Relaxed structures from a DFT study of these cases:
- an O vacancy with added 2 H near the interface of amorphous HfO2 on amorphous InGaZn4O7
- an O vacancy near the interface of amorphous HfO2 on amorphous InGaZn4O7

They can include metastable forms and reference structures, such as a clean host or a free molecule. Learned potentials proposed many of the starting structures, and made any amorphous part.

A periodic cell (Ga11H2Hf40In11O156Zn44, charge +4), relaxed in r2SCAN:
264
Lattice="11 0 0 0 11 0 0 0 26.5684" pbc="T T T"
O 4.374 8.592 0.121
O 2.933 6.461 0.628
O 10.933 7.128 0.563
O 9.7 9.507 0.844
In 1.527 2.468 0.864
O 6.754 8.972 0.896
Zn 0.179 10.762 1.001
Zn 7.276 7.086 1.065
O 6.126 5.52 1.314
Zn 2.796 8.353 1.344
Zn 5.805 1.773 1.491
O 1.336 4.442 1.469
O 1.784 9.895 1.648
In 7.972 10.51 1.555
O 5.097 10.949 1.583
Zn 4.338 5.896 1.923
O 10.839 1.552 1.955
Zn 10.138 7.939 2.168
O 7.713 1.425 2.27
Zn 3.27 10.96 2.285
O 2.565 1.768 2.544
Zn 5.54 9.129 2.465
O 5.266 3.236 2.621
O 8.83 4.059 2.574
Ga 9.256 2.3 2.664
Zn 6.849 4.282 2.663
O 8.386 7.208 2.713
O 4.258 7.767 2.755
Zn 1.407 5.122 3.229
O 7.025 9.929 3.593
Zn 0.883 1.707 3.72
O 3.366 5.406 3.656
O 0.043 6.402 3.714
In 3.63 3.154 3.805
O 10.188 9.056 3.934
In 8.972 5.616 4.004
O 3.92 10.388 4.124
Zn 8.117 8.541 4.334
Zn 5.705 0.125 4.43
O 9.838 1.719 4.411
O 1.602 3.433 4.445
Ga 3.712 7.112 4.393
O 7.045 4.717 4.606
O 2.155 8.158 4.697
Zn 9.962 10.8 4.747
Ga 0.332 7.857 4.811
O 1.147 0.109 5.119
O 4.89 1.922 5.059
Ga 2.639 9.875 5.271
Zn 6.24 3.224 5.429
O 8.175 7.073 5.562
O 4.934 7.253 5.733
O 9.876 4.754 5.762
Zn 9.263 2.904 5.903
Zn 0.828 4.485 5.87
Zn 6.438 5.996 6.024
O 8.895 10.295 6.287
O 5.912 10.729 6.439
O 0.008 7.849 6.63
Ga 1.045 1.052 6.695
O 7.598 2.26 6.732
Zn 5.277 8.876 6.718
Zn 4.534 1.175 6.809
O 0.161 2.678 6.794
O 5.216 4.398 6.819
Ga 7.593 0.363 6.995
O 1.842 5.67 6.969
O 3.125 9.346 7.021
In 9.36 6.368 7.137
O 2.707 1.005 7.467
Zn 3.66 5.244 7.492
Zn 10.171 9.386 7.557
H 10.958 2.739 7.789
O 7.528 5.371 7.848
Zn 1.831 7.59 7.75
O 0.032 0.123 7.924
O 6.322 8.273 8.271
In 6.387 3.551 8.397
O 5.092 1.874 8.55
Ga 2.599 10.348 8.616
Zn 1.029 4.585 8.689
O 10.425 5.504 8.742
O 9.248 8.007 8.821
O 7.662 0.161 8.85
O 3.483 6.931 8.863
O 2.801 4.115 9.052
O 1.343 9.02 9.133
Zn 3.246 2.261 9.301
O 0.137 2.753 9.282
Zn 4.647 8.375 9.399
In 6.735 6.383 9.455
Ga 0.279 0.922 9.573
Zn 5.766 0.475 9.701
O 4.205 10.233 9.672
In 7.706 9.245 9.76
O 2.061 0.694 9.967
H 10.403 2.935 10.004
O 5.342 4.935 10.029
Ga 9.929 6.661 10.052
O 7.043 2.978 10.351
Zn 8.188 1.362 10.471
In 3.368 5.609 10.503
O 6.222 7.963 10.735
O 10.267 0.054 10.819
O 8.381 5.979 10.877
In 0.247 9.127 11.001
O 9.534 2.648 11.095
O 3.918 2.156 11.221
O 0.268 7.02 11.23
O 6.955 10.987 11.325
Zn 5.466 3.387 11.43
Zn 8.378 4.111 11.446
O 8.984 8.751 11.427
In 3.38 0.095 11.671
O 2.153 4.765 12.021
O 3.929 6.799 12.194
O 1.747 9.882 12.245
Zn 10.401 1.501 12.317
Zn 2.45 2.873 12.306
Ga 5.428 7.869 12.371
Zn 8.443 7.209 12.526
O 4.568 9.463 12.474
Zn 8.549 10.263 12.534
Zn 0.687 5.861 12.901
Zn 2.856 8.401 12.887
O 1.083 1.689 13.109
O 5.069 4.133 13.194
Zn 5.983 10.988 13.177
O 8.235 4.144 13.414
Zn 3.455 5.286 13.541
O 6.656 7.08 13.485
O 4.12 0.695 13.636
O 9.048 0.901 13.624
O 9.722 6.612 13.815
O 6.475 1.9 13.852
Zn 6.526 5.082 13.912
O 1.637 7.357 13.892
O 10.258 9.733 13.854
Zn 0.965 10.817 13.938
O 7.203 9.719 14.141
Ga 8.173 2.412 14.194
O 2.898 3.096 14.29
O 0.16 4.469 14.317
Zn 10.89 8.045 14.466
Hf 4.761 2.461 14.738
Hf 1.058 2.817 15.001
O 4.423 8.428 15.081
Hf 9.398 5.162 15.2
Zn 3.979 10.4 15.165
O 3.119 5.775 15.337
O 2.057 9.9 15.253
Hf 8.886 10.29 15.303
Hf 6.568 7.982 15.461
O 9.233 3.069 15.613
O 7.369 5.579 15.594
O 0.515 1.057 15.764
Hf 2.575 7.706 15.851
O 8.499 8.305 15.975
O 5.053 3.953 16.121
O 4.82 1.003 16.199
O 7.859 0.791 16.265
O 0.61 7.808 16.311
O 10.188 9.937 16.748
O 1.822 3.461 16.762
O 6.082 9.479 16.851
O 9.675 5.926 17.032
O 5.727 6.942 16.993
Hf 3.363 4.79 17.063
Hf 1.206 10.501 17.109
O 2.917 9.195 17.446
Hf 8.974 2.141 17.454
Hf 6.548 5.085 17.47
Hf 10.055 7.942 17.545
Hf 6.097 0.384 17.588
O 3.15 6.715 17.676
O 7.56 3.42 17.968
O 2.145 0.936 18.08
Hf 4.662 8.34 18.053
O 10.344 3.567 18.165
O 10.457 1.006 18.372
O 4.864 4.657 18.542
Hf 1.052 2.484 18.553
O 7.803 0.801 18.797
O 7.7 6.119 18.83
O 0.315 9.354 18.81
O 8.666 8.819 18.861
O 5.049 10.204 18.915
O 0.115 6.638 19.144
O 5.357 1.786 19.238
O 2.331 4.121 19.154
Hf 9.496 5.161 19.207
Hf 9.468 10.641 19.613
O 5.549 7.634 19.777
Hf 4.264 3.485 20.09
Hf 1.607 5.709 20.296
Hf 7.639 7.786 20.28
O 8.644 3.656 20.39
Hf 4.432 0.184 20.503
Hf 7.231 2.102 20.493
O 0.681 2.189 20.544
O 2.477 10.542 20.548
O 2.643 7.538 20.638
Hf 1.218 9.007 20.551
O 10.845 4.744 20.841
O 9.023 1.168 20.918
O 8.924 6.484 20.999
O 3.389 1.895 21.065
O 5.94 3.627 21.126
O 10.931 10.512 21.111
O 8.416 9.58 21.243
O 3.483 5.04 21.28
O 6.205 0.604 21.444
Hf 10.04 2.807 21.62
Hf 4.649 7.461 21.644
O 4.679 9.57 21.799
Hf 1.643 0.945 21.863
O 10.979 8.013 22.028
O 6.669 8.103 22.146
O 1.327 5.901 22.4
O 5.741 5.985 22.586
Hf 10.082 5.991 22.585
O 7.742 2.575 22.669
Hf 9.856 9.921 22.832
Hf 6.497 10.102 22.767
O 1.652 3.15 22.927
O 1.684 9.684 22.904
O 10.871 1.204 22.999
Hf 6.493 4.171 23.051
Hf 2.861 4.608 23.191
O 10.223 3.988 23.272
O 3.551 7.354 23.35
O 8.2 5.506 23.497
Hf 1.511 7.707 23.486
O 8.241 10.897 23.569
O 2.566 0.936 23.693
O 4.584 3.522 23.663
O 8.858 8.235 23.723
Hf 7.069 7.151 24.071
O 5.679 0.606 24.222
O 10.921 6.736 24.51
O 5.991 8.923 24.508
Hf 0.433 2.509 24.569
Hf 7.703 1.515 24.681
O 10.802 9.665 24.681
O 2.407 5.712 24.844
Hf 4.061 1.889 24.88
Hf 1.862 10.446 24.895
O 7.158 3.578 25.015
Zn 9.072 4.171 24.988
O 9.489 2.083 25.161
O 5.586 6.09 25.201
O 2.143 8.454 25.287
Hf 3.904 7.155 25.438
O 2.345 2.939 25.542
Hf 9.831 8.128 25.647
O 3.618 0.048 25.82
O 10.903 4.138 25.791
O 8.148 7.067 25.885
O 0.839 0.87 25.997
Hf 5.499 10.188 26.102
O 7.228 0.377 26.305
Zn 5.877 4.392 26.283
O 5.082 2.597 26.425
Hf 1.065 5.643 26.43

A periodic cell (Ga11H2Hf40In11O156Zn44), relaxed in r2SCAN:
264
Lattice="11 0 0 0 11 0 0 0 26.5684" pbc="T T T"
O 4.378 8.578 0.122
O 10.949 7.083 0.528
O 2.949 6.428 0.646
In 1.498 2.458 0.862
O 6.758 8.935 0.908
O 9.713 9.461 0.853
Zn 7.324 7.072 1.087
Zn 0.154 10.748 1.056
O 6.167 5.512 1.307
Zn 5.878 1.744 1.436
Zn 2.858 8.321 1.448
O 1.283 4.427 1.458
O 1.857 9.918 1.476
O 5.153 10.93 1.528
In 7.986 10.469 1.58
O 10.861 1.525 2.017
Zn 4.418 5.961 1.974
Zn 10.186 7.901 2.16
Zn 3.318 10.995 2.19
O 7.779 1.395 2.309
O 2.624 1.795 2.495
Zn 5.533 9.098 2.514
O 5.358 3.205 2.555
O 8.891 4.056 2.601
Zn 6.909 4.286 2.662
O 8.432 7.218 2.728
Ga 9.294 2.294 2.766
O 4.227 7.758 2.867
Zn 1.465 5.132 3.2
O 3.438 5.373 3.604
O 0.116 6.485 3.616
O 7.048 9.913 3.578
Zn 0.971 1.763 3.723
In 3.732 3.163 3.765
O 10.24 9.138 3.906
In 9.043 5.64 4.018
O 3.994 10.529 4.044
Zn 5.803 0.193 4.4
O 1.698 3.469 4.421
Zn 8.212 8.619 4.389
O 9.943 1.803 4.514
O 7.105 4.797 4.581
Ga 3.595 7.005 4.597
O 2.176 8.328 4.577
Ga 0.39 7.925 4.756
Zn 10.118 10.869 4.814
O 5.047 2.009 5.035
O 1.251 0.26 5.141
Ga 2.726 9.998 5.197
Zn 6.418 3.281 5.475
O 8.236 7.122 5.585
O 5.029 7.34 5.71
O 10.059 4.884 5.755
Zn 1.07 4.665 5.856
Zn 6.5 6.075 6.016
Zn 9.576 3.005 6.084
O 2.395 6.066 6.244
O 8.973 10.25 6.256
O 6.035 10.793 6.41
O 0.089 7.863 6.58
Ga 1.183 1.368 6.661
Zn 5.387 8.934 6.731
Zn 4.697 1.269 6.777
O 7.807 2.336 6.757
O 5.379 4.472 6.855
O 3.244 9.426 6.928
Ga 7.74 0.407 6.978
O 0.484 3.03 6.971
In 9.449 6.45 7.15
O 2.856 1.098 7.413
Zn 3.76 5.319 7.445
Zn 2.017 7.682 7.514
Zn 10.366 9.484 7.531
O 0.002 0.422 7.744
O 7.659 5.494 7.966
In 6.628 3.609 8.387
O 6.356 8.327 8.362
O 5.244 1.986 8.524
Ga 2.643 10.466 8.478
Zn 0.823 4.109 8.619
O 10.582 5.529 8.703
O 7.703 0.196 8.811
O 1.286 9.192 8.801
O 2.707 4.163 8.873
O 3.438 6.941 8.854
O 9.479 8.157 8.966
Zn 3.368 2.361 9.21
Zn 4.639 8.363 9.448
Ga 0.239 0.988 9.465
Zn 5.749 0.447 9.557
H 9.888 3.019 9.551
In 6.704 6.436 9.567
O 4.142 10.245 9.627
O 2.019 0.841 9.863
O 10.775 2.778 9.869
In 7.697 9.296 9.87
O 5.343 4.884 10.041
Ga 10.032 6.614 10.046
O 7.452 3.154 10.412
O 10.108 0.034 10.495
Zn 8.121 1.314 10.541
In 3.304 5.53 10.455
In 0.107 9.153 10.579
O 8.435 6.151 10.905
O 6.057 7.995 10.87
O 4.034 2.174 11.092
O 0.421 7.101 11.166
O 6.825 10.964 11.151
Zn 5.589 3.387 11.378
In 3.382 0.068 11.562
Zn 8.502 4.335 11.615
O 8.982 8.926 11.559
H 10.269 4.348 11.852
Zn 10.579 2.724 12.047
O 2.122 4.689 12.047
O 1.649 9.816 11.964
O 3.759 6.856 12.154
Zn 2.187 7.991 12.225
O 8.983 1.618 12.392
Zn 2.646 2.765 12.355
Zn 9.337 10.681 12.352
Zn 8.323 7.428 12.587
Ga 5.199 7.973 12.588
O 4.693 9.75 12.625
Zn 0.467 5.642 12.909
O 0.971 1.849 12.961
Zn 6.347 10.814 13.02
O 5.094 4.054 13.174
O 6.584 7.07 13.439
O 3.648 0.942 13.515
O 8.148 4.149 13.527
Zn 3.414 5.172 13.6
O 6.48 1.666 13.826
O 9.658 6.626 13.79
O 1.431 7.197 13.785
Zn 1.066 10.92 13.757
O 10.24 9.993 13.915
Ga 8.195 2.335 13.982
Zn 6.442 5.125 13.952
O 2.894 3.258 14.339
O 7.192 9.617 14.303
Zn 10.766 8.144 14.37
O 10.886 4.268 14.519
Zn 4.07 10.281 14.645
Hf 4.736 2.28 14.688
O 4.531 8.228 14.752
O 2.176 9.749 14.925
Hf 1.103 2.739 14.998
O 9.326 1.537 15.206
Hf 9.26 5.248 15.304
Hf 8.771 10.322 15.415
O 3.082 5.772 15.457
Hf 2.597 7.732 15.457
O 0.979 0.894 15.624
O 7.258 5.895 15.596
Hf 6.522 7.859 15.552
O 4.746 0.723 16.041
O 5.053 3.788 16.055
O 8.508 8.315 16.084
O 8.174 3.721 16.166
O 0.658 7.926 16.177
O 7.532 0.471 16.537
O 10.261 9.981 16.682
O 1.815 3.351 16.798
Hf 1.318 10.292 16.897
O 5.384 6.598 17.013
O 5.903 9.128 17.03
O 9.799 5.993 17.066
Hf 3.369 4.672 17.151
O 2.919 8.814 17.207
Hf 8.726 2.067 17.253
Hf 6.595 4.726 17.367
Hf 10.14 7.979 17.507
Hf 5.841 0.103 17.668
O 10.231 3.508 18.046
O 1.958 0.719 18.1
Hf 4.486 7.953 18.2
O 10.172 1.025 18.302
O 7.244 2.908 18.329
O 2.97 6.277 18.336
Hf 0.901 2.317 18.514
O 4.891 4.314 18.509
O 7.689 5.83 18.711
O 0.399 9.329 18.674
O 8.755 8.674 18.907
O 7.512 0.345 18.988
O 4.74 9.908 18.983
O 5.099 1.519 19.211
O 2.309 3.833 19.194
Hf 9.567 5.117 19.17
O 0.187 6.726 19.207
Hf 9.347 10.61 19.577
O 5.622 7.424 19.838
Hf 4.188 3.262 20.087
Hf 1.798 5.683 20.088
Hf 7.207 2.015 20.333
Hf 7.655 7.698 20.292
O 8.644 3.643 20.386
Hf 1.11 8.858 20.445
O 0.626 2.022 20.512
Hf 4.368 0.007 20.571
O 2.403 10.377 20.591
O 10.93 4.667 20.742
O 2.713 7.572 20.654
O 8.977 1.131 20.853
O 8.954 6.4 20.936
O 5.889 3.439 21.111
O 10.866 10.384 21.061
O 3.344 1.712 21.19
O 3.537 4.988 21.199
O 8.342 9.521 21.273
O 6.171 0.528 21.433
Hf 10.004 2.753 21.576
Hf 4.68 7.378 21.682
Hf 1.583 0.785 21.866
O 4.701 9.452 21.888
O 10.947 7.974 22.035
O 6.699 7.989 22.157
O 1.381 5.909 22.312
Hf 10.183 5.896 22.48
O 5.735 5.884 22.632
O 7.827 2.534 22.667
Hf 6.583 10.036 22.722
O 1.688 3.177 22.928
Hf 9.884 9.869 22.854
O 10.825 1.148 22.962
Hf 6.52 4.067 22.988
O 1.606 9.698 22.983
Hf 2.9 4.621 23.132
O 10.274 3.941 23.211
O 8.251 5.475 23.44
O 3.561 7.282 23.367
Hf 1.528 7.683 23.451
O 4.594 3.469 23.629
O 8.276 10.883 23.557
O 2.388 0.953 23.784
O 8.831 8.255 23.766
Hf 7.093 7.072 24.092
O 5.711 0.58 24.221
Hf 0.497 2.45 24.519
O 10.938 6.707 24.451
O 6.052 8.883 24.501
Hf 7.73 1.491 24.664
O 10.768 9.665 24.737
O 2.431 5.648 24.835
Hf 4.057 1.857 24.854
Zn 9.109 4.139 24.907
O 7.165 3.562 24.979
Hf 1.835 10.402 24.998
O 9.518 2.076 25.123
O 5.589 6.089 25.243
O 2.127 8.384 25.275
Hf 3.893 7.122 25.469
O 2.373 2.898 25.574
Hf 9.842 8.079 25.635
O 10.949 4.099 25.728
O 3.652 0.003 25.775
O 8.179 6.984 25.894
O 0.809 0.855 26.043
Hf 5.541 10.152 26.075
O 7.27 0.356 26.312
Zn 5.891 4.371 26.274
O 5.102 2.567 26.376
Hf 1.085 5.603 26.404

A periodic cell (Ga11H2Hf40In11O156Zn44), relaxed in r2SCAN:
264
Lattice="11 0 0 0 11 0 0 0 26.5684" pbc="T T T"
O 4.385 8.611 0.112
O 10.945 7.099 0.537
O 2.96 6.448 0.636
In 1.475 2.495 0.863
O 6.763 8.955 0.911
O 9.708 9.475 0.862
Zn 7.337 7.097 1.114
Zn 0.131 10.779 1.052
O 6.176 5.536 1.295
O 1.883 9.97 1.324
Zn 5.892 1.783 1.438
Zn 2.865 8.352 1.44
O 1.282 4.461 1.465
O 5.171 10.966 1.515
In 7.983 10.489 1.595
O 10.853 1.549 2.014
Zn 4.424 5.976 1.96
Zn 3.32 0.032 2.138
Zn 10.161 7.896 2.176
O 7.785 1.427 2.3
O 2.62 1.822 2.482
Zn 5.534 9.114 2.521
O 5.375 3.242 2.557
O 8.905 4.103 2.639
Zn 6.927 4.336 2.665
Ga 9.291 2.338 2.765
O 8.415 7.232 2.775
O 4.221 7.775 2.84
Zn 1.453 5.145 3.221
O 3.439 5.388 3.584
O 0.101 6.486 3.63
O 7.044 9.93 3.578
Zn 0.972 1.807 3.726
In 3.727 3.189 3.746
O 10.257 9.143 3.89
O 3.985 10.534 3.988
In 9.053 5.673 4.103
Zn 5.782 0.224 4.367
O 1.699 3.5 4.427
O 9.948 1.841 4.498
O 2.178 8.323 4.532
Zn 8.206 8.654 4.453
O 7.099 4.841 4.584
Ga 3.599 7.008 4.579
Zn 10.134 10.904 4.711
Ga 0.395 7.926 4.759
O 5.023 2.035 5.025
O 1.262 0.256 5.089
Ga 2.731 9.991 5.156
Zn 6.379 3.328 5.454
O 5.053 7.366 5.645
O 8.278 7.153 5.667
Zn 1.059 4.65 5.91
O 10.068 4.924 5.853
Zn 6.523 6.123 6.008
Zn 9.568 3.031 6.085
O 8.91 10.325 6.105
O 2.404 6.055 6.237
O 6.003 10.815 6.37
O 0.11 7.892 6.575
Ga 1.189 1.287 6.651
O 7.78 2.367 6.706
Zn 5.351 8.958 6.682
Zn 4.675 1.278 6.765
Ga 7.698 0.452 6.905
O 0.453 2.93 6.923
O 5.411 4.513 6.875
O 3.258 9.433 6.882
In 9.499 6.514 7.317
O 2.859 1.078 7.419
Zn 3.726 5.24 7.447
Zn 10.201 9.505 7.378
Zn 2.019 7.624 7.521
O 0.133 0.222 7.743
O 7.739 5.428 7.995
O 6.343 8.314 8.284
In 6.663 3.564 8.361
O 5.25 1.977 8.514
Ga 2.651 10.406 8.478
O 7.732 0.227 8.732
Zn 0.703 3.787 8.684
O 10.792 5.505 8.729
O 3.527 6.849 8.822
O 9.46 8.325 8.79
O 2.638 4.091 8.868
O 1.51 8.984 8.914
Zn 3.346 2.303 9.205
In 6.611 6.409 9.415
Zn 4.622 8.349 9.387
Zn 5.781 0.443 9.547
Ga 0.234 0.85 9.473
O 4.203 10.223 9.601
In 7.735 9.277 9.752
O 2.04 0.725 9.857
O 10.711 2.558 9.874
O 5.328 4.851 10.048
Zn 8.214 1.329 10.42
O 7.398 3.125 10.42
In 3.28 5.47 10.424
Ga 10.397 5.775 10.449
In 0.004 8.835 10.375
O 10.117 10.786 10.441
O 8.516 6.151 10.755
O 6.088 7.923 10.785
O 4.038 2.097 11.081
O 6.932 10.917 11.084
H 8.586 7.063 11.173
Zn 5.558 3.335 11.347
O 0.516 6.948 11.278
H 10.256 4.441 11.512
O 8.913 8.662 11.511
In 3.349 10.966 11.536
Zn 8.375 4.28 11.611
Zn 10.703 2.413 11.779
O 1.603 9.761 11.96
O 2.167 4.608 12.077
O 3.753 6.802 12.151
Zn 2.204 7.985 12.242
Zn 9.335 10.542 12.23
O 9.025 1.561 12.32
Zn 2.698 2.686 12.37
Ga 5.229 7.899 12.446
O 4.715 9.658 12.602
Zn 6.316 10.822 12.915
O 1.006 1.808 12.977
Zn 0.718 5.576 13.114
O 5.157 4.003 13.18
Zn 8.226 7.962 13.192
O 3.737 0.87 13.497
O 8.222 4.13 13.512
O 6.473 7.064 13.529
Zn 3.524 5.131 13.588
Zn 1.058 10.838 13.721
O 6.536 1.617 13.813
O 10.217 9.961 13.849
Ga 8.259 2.286 13.901
O 1.482 7.218 13.851
Zn 6.494 5.1 13.959
O 9.55 6.749 13.965
O 7.367 9.594 14.064
O 2.93 3.183 14.359
Zn 10.847 8.164 14.406
O 10.93 4.332 14.485
Hf 4.785 2.229 14.69
Zn 4.046 10.248 14.659
O 4.497 8.293 14.937
Hf 1.106 2.715 14.968
O 2.146 9.705 14.975
O 9.349 1.538 15.192
Hf 9.277 5.264 15.345
O 3.127 5.743 15.417
Hf 8.765 10.348 15.379
O 1.007 0.885 15.601
O 7.251 5.863 15.634
Hf 2.597 7.701 15.573
Hf 6.402 7.78 15.678
O 5.074 3.759 16.049
O 4.758 0.711 16.067
O 8.402 8.381 16.122
O 8.194 3.717 16.182
O 0.658 7.861 16.245
O 7.511 0.462 16.5
O 10.291 9.959 16.562
O 1.773 3.361 16.777
Hf 1.323 10.325 16.92
Hf 3.368 4.626 17.113
O 9.793 6.025 17.122
O 5.365 6.596 17.066
O 5.893 9.121 17.108
Hf 8.713 2.05 17.25
O 2.87 8.857 17.315
Hf 6.594 4.683 17.389
Hf 10.072 8.042 17.477
Hf 5.845 0.099 17.701
O 1.975 0.762 18.098
O 10.21 3.511 18.057
O 2.944 6.261 18.236
O 10.184 1.012 18.253
O 7.237 2.898 18.337
Hf 4.436 7.963 18.284
Hf 0.894 2.338 18.517
O 4.87 4.289 18.501
O 7.666 5.8 18.723
O 0.274 9.445 18.673
O 8.722 8.7 18.909
O 7.542 0.37 18.964
O 4.734 9.913 19.02
O 5.098 1.511 19.229
O 2.312 3.832 19.18
Hf 9.537 5.112 19.188
O 0.288 6.889 19.307
Hf 9.383 10.617 19.584
O 5.65 7.436 19.854
Hf 4.179 3.249 20.095
Hf 1.833 5.696 20.063
Hf 7.21 2.012 20.349
Hf 7.664 7.731 20.322
O 8.648 3.658 20.387
Hf 1.073 8.79 20.373
O 0.636 2.012 20.512
O 2.803 7.597 20.525
Hf 4.353 0.003 20.598
O 2.394 10.33 20.58
O 10.955 4.687 20.706
O 9.001 1.148 20.838
O 8.981 6.423 20.917
O 5.888 3.446 21.103
O 10.89 10.366 21.071
O 3.327 1.698 21.207
O 3.551 5.006 21.171
O 8.362 9.537 21.28
O 6.183 0.526 21.427
Hf 10.028 2.761 21.571
Hf 4.691 7.41 21.689
Hf 1.577 0.728 21.867
O 4.701 9.472 21.925
O 10.956 8.01 22.05
O 6.708 8.013 22.172
O 1.406 5.974 22.276
Hf 10.21 5.918 22.469
O 7.83 2.547 22.645
O 5.732 5.902 22.627
Hf 6.591 10.063 22.749
O 10.828 1.175 22.943
Hf 9.894 9.885 22.868
O 1.717 3.259 22.954
Hf 6.535 4.09 22.975
O 1.636 9.735 23.034
Hf 2.938 4.687 23.126
O 10.291 3.972 23.187
O 8.264 5.508 23.418
O 3.55 7.299 23.355
Hf 1.521 7.724 23.476
O 4.612 3.497 23.622
O 8.29 10.914 23.555
O 2.341 1 23.81
O 8.829 8.288 23.783
Hf 7.104 7.089 24.106
O 5.731 0.594 24.211
O 10.932 6.724 24.448
Hf 0.538 2.466 24.504
O 6.06 8.897 24.509
Hf 7.743 1.518 24.669
O 10.777 9.678 24.75
O 2.431 5.681 24.832
Hf 4.057 1.896 24.85
Zn 9.139 4.157 24.892
O 7.189 3.595 24.96
O 9.536 2.108 25.093
Hf 1.848 10.427 25.059
O 5.59 6.107 25.235
O 2.127 8.394 25.298
Hf 3.9 7.15 25.47
O 2.403 2.92 25.601
O 10.978 4.113 25.72
Hf 9.841 8.101 25.651
O 3.679 0.039 25.76
O 8.181 6.997 25.906
O 0.798 0.896 26.045
Hf 5.561 10.18 26.076
O 7.301 0.369 26.305
Zn 5.913 4.396 26.266
O 5.142 2.584 26.355
Hf 1.094 5.629 26.41
